Relaxed surfaces of FeN2 (Pnnm)

Miller indices refer to the conventional cell with roughly a = 3.9 Å, b = 4.6 Å, c = 2.5 Å. A slab's termination, or an adsorbate's site, needn't be the most stable one. Unless it was free, the lattice is the bulk crystal's, which may come from another functional.

A (101) slab (10 Fe and 20 N atoms, net moment 23.3 μB), relaxed in r2SCAN:
30
Lattice="4.6041 0 0 0 4.6778 0 0 0 23.7308" pbc="T T F"
N 2.72 2.28 6.829
N 4.186 4.619 6.829
N 1.897 1.405 7.144
N 0.405 3.744 7.144
Fe 4.553 1.819 7.335
Fe 2.353 4.158 7.335
N 4.197 1.478 9.273
N 2.709 3.817 9.273
Fe 2.314 1.056 9.649
Fe 4.592 3.395 9.649
N 0.416 0.619 9.857
N 1.886 2.957 9.857
N 2.717 0.767 11.586
N 4.189 3.106 11.586
Fe 0 0.343 11.865
Fe 2.302 2.682 11.865
N 0.415 2.258 12.145
N 1.887 4.597 12.145
N 4.188 0.067 13.874
N 2.718 2.406 13.874
Fe 0.012 1.969 14.082
Fe 2.29 4.307 14.082
N 1.895 1.546 14.458
N 0.407 3.885 14.458
Fe 2.251 1.206 16.396
Fe 0.051 3.544 16.396
N 4.199 1.62 16.586
N 2.707 3.958 16.586
N 0.418 0.745 16.902
N 1.884 3.084 16.902
